Crystal record: Ba3SrCd2Sb4 (Cm)

Ba3SrCd2Sb4 was modelled from Ba2CdSb2 (Cmc21; itself a constructed crystal) by replacing 25% of the Ba by Sr in an ordered pattern.

Method
The geometry is from HSE06 (our DFT code, 420 eV cutoff) under symmetry constraints. Single-point runs followed with SCAN (VASP). Values from r2SCAN (our DFT code) and the machine-learned potential SevenNet-0 follow a separate relaxation.

Computing times, on virtual CPUs of a shared AMD EPYC server
Method | k-points | One run
HSE06 (our DFT code) | 3×2×3 | 95 s on 2 CPUs
r2SCAN (our DFT code) | 5×3×5 | 2 min on 1 CPU
SCAN (VASP) | 5×3×5 | not given
SevenNet-0 | n/a | under 1 s on 1 CPU
One run is the wall time to compute the 10-atom cell from scratch, at fixed geometry with those k-points, plus any analysis of its bands, orbitals and charges, which differs between methods. Semilocal runs correct the energies, forces and stresses of HSE06 (our DFT code) for a coarse k-mesh, and a single run's time leaves them out.

Spin-orbit coupling is left out of the properties listed below, though the crystal holds Sb. The HSE06 k-mesh is coarse, which can put its gap about 0.05 eV off.

Structure
Monoclinic, Cm (No. 8), with a = 18.499 Å, b = 4.878 Å, c = 8.231 Å, β = 90.3°
Cd 2a (0.5906, 0, 0.655), 2a (0.4075, 0, 0.155)
Sb 2a (0.8335, 0, 0.244), 2a (0.1687, 0, 0.739), 2a (0.5614, 0, 0.298), 2a (0.4364, 0, 0.784)
Sr 2a (0.9719, 0, 0.500)
Ba 2a (0.0293, 0, 0.001), 2a (0.7962, 0, 0.826), 2a (0.2044, 0, 0.329)

Properties
Band gap (eV): HSE06 gives 1.12, r2SCAN gives 0.88, SCAN gives 0.72
Formation energy (eV/atom): HSE06 gives −1.035, r2SCAN gives −1.081, SevenNet-0 gives −0.896
Volume per atom (Å³): HSE06 gives 37.14, r2SCAN gives 37.25, SevenNet-0 gives 37.40
Bulk modulus (GPa): SevenNet-0 gives 31
Harmonic-mean electron mass (m_e): r2SCAN gives 0.307
Harmonic-mean hole mass (m_e): r2SCAN gives 0.26
Shear modulus (GPa): SevenNet-0 gives 14
Debye temperature from elasticity (K): SevenNet-0 gives 159

In HSE06 the gap is nearly direct.

Stability
At 0 K, HSE06 finds no imaginary vibration at the zone centre. Its HSE06 energy of mixing from Ba2CdSb2 and Sr2CdSb2 in the Cmc21 structure is −9 meV/atom.